Relaxed structures: P63mc CdBr2(0001) [4H polytype] on P63/mmc MnTe(10-10)

2 cells of CdBr2(0001) on 1 of MnTe(10-10), with [11-20] along [1-210]; the film is strained by +3.1% and −4.9% in the plane and +1.5% along its normal. The learned potential PET-MAD placed the film on the substrate, for up to three pairs of terminations. DFT then relaxed up to 6 Å on each side of the interface, with the rest of the substrate held and the rest of the film rigid, and the same atoms of each slab alone.

The interface (16 Br, 8 Cd, 14 Mn and 14 Te atoms), relaxed in r2SCAN+rVV10:
52
Lattice="4.1127 0 0 0 6.5714 0 0 0 64" pbc="T T F"
Te 2.064 1.645 7.035
Mn 0.005 0.162 8.432
Mn 0.006 3.128 8.434
Te 2.06 4.931 9.499
Te 0 1.643 10.898
Mn 2.054 3.305 12.056
Mn 2.055 6.56 12.058
Te 0 4.928 13.304
Te 2.056 1.643 14.491
Mn 0 0 15.678
Mn 0 3.286 15.678
Te 2.056 4.928 16.866
Te 0 1.643 18.053
Mn 2.056 0 19.24
Mn 2.056 3.286 19.24
Te 0 4.928 20.427
Te 2.056 1.643 21.614
Mn 0 0 22.802
Mn 0 3.286 22.802
Te 2.056 4.928 23.989
Te 0 1.643 25.176
Mn 2.057 0.04 26.409
Mn 2.057 3.258 26.408
Te 0.002 4.938 27.503
Te 2.06 1.662 28.922
Mn 0.006 3.498 29.922
Mn 0.006 6.4 29.911
Te 2.065 4.954 31.25
Br 2.103 2.673 34.669
Br 0.045 5.98 34.692
Cd 2.104 0.474 36.28
Cd 0.046 3.757 36.258
Br 2.104 4.823 37.849
Br 0.05 1.552 37.857
Br 2.118 0.74 41.028
Br 0.062 4.026 41.028
Cd 2.116 2.948 42.618
Cd 0.06 6.234 42.618
Br 0.061 1.862 44.214
Br 2.118 5.147 44.214
Br 2.112 0.798 47.441
Br 0.056 4.084 47.441
Cd 0.058 1.877 49.032
Cd 2.115 5.163 49.032
Br 2.114 2.964 50.623
Br 0.057 6.25 50.623
Br 2.113 0.645 53.787
Br 0.057 3.931 53.787
Cd 2.111 2.86 55.364
Cd 0.055 6.146 55.364
Br 0.056 1.782 56.948
Br 2.112 5.068 56.948

The slab of P63/mmc MnTe(10-10) alone (14 Mn and 14 Te atoms), relaxed in r2SCAN+rVV10:
28
Lattice="4.1127 0 0 0 6.5714 0 0 0 38.4" pbc="T T F"
Te 2.064 1.645 6.997
Mn 0.005 0.162 8.394
Mn 0.006 3.128 8.396
Te 2.06 4.931 9.461
Te 0 1.643 10.86
Mn 2.054 3.305 12.017
Mn 2.055 6.56 12.02
Te 0 4.928 13.265
Te 2.056 1.643 14.453
Mn 0 0 15.64
Mn 0 3.286 15.64
Te 2.056 4.928 16.827
Te 0 1.643 18.014
Mn 2.056 0 19.201
Mn 2.056 3.286 19.201
Te 0 4.928 20.389
Te 2.056 1.643 21.576
Mn 0 0 22.763
Mn 0 3.286 22.763
Te 2.056 4.928 23.95
Te 0 1.643 25.138
Mn 2.056 0.036 26.368
Mn 2.055 3.252 26.366
Te 4.111 4.929 27.456
Te 2.054 1.644 28.878
Mn 4.109 3.482 29.868
Mn 4.109 6.377 29.867
Te 2.052 4.93 31.209

The strained slab of P63mc CdBr2(0001) [4H polytype] alone (16 Br and 8 Cd atoms), relaxed in r2SCAN+rVV10:
24
Lattice="4.1127 0 0 0 6.5714 0 0 0 35.84" pbc="T T F"
Br 2.125 2.887 6.8
Br 0.07 6.171 6.8
Cd 2.126 0.679 8.384
Cd 0.069 3.966 8.385
Br 0.071 1.753 9.964
Br 2.126 5.038 9.965
Br 2.126 0.774 13.121
Br 0.069 4.06 13.121
Cd 2.124 2.982 14.711
Cd 0.068 6.268 14.711
Br 0.069 1.896 16.306
Br 2.125 5.181 16.306
Br 2.12 0.832 19.533
Br 0.064 4.118 19.533
Cd 0.066 1.912 21.125
Cd 2.122 5.197 21.125
Br 2.122 2.998 22.716
Br 0.065 6.284 22.716
Br 2.121 0.679 25.88
Br 0.065 3.965 25.88
Cd 2.119 2.894 27.457
Cd 0.063 6.18 27.457
Br 0.064 1.817 29.041
Br 2.12 5.102 29.041
